Relaxed surfaces of CsAsRh4SiGe (P4/mmm)

Miller indices refer to the conventional cell with roughly a = 4.0 Å, c = 20.4 Å. A slab's termination, or an adsorbate's site, needn't be the most stable one. Unless it was free, the lattice is the bulk crystal's, which may come from another functional.

A (001) slab with Cs beyond the crystal's formula (As2Cs3Ge2Rh8Si2), relaxed in r2SCAN:
17
Lattice="4.0227 0 0 0 4.0227 0 0 0 36.7267" pbc="T T F"
Cs 0 0 8.477
As 2.011 2.011 10.522
Rh 2.011 0 11.846
Rh 0 2.011 11.846
Si 0 0 13.263
Rh 2.011 0 14.622
Rh 0 2.011 14.622
Ge 2.011 2.011 15.911
Cs 0 0 18.363
Ge 2.011 2.011 20.816
Rh 2.011 0 22.105
Rh 0 2.011 22.105
Si 0 0 23.464
Rh 2.011 0 24.88
Rh 0 2.011 24.88
As 2.011 2.011 26.205
Cs 0 0 28.249
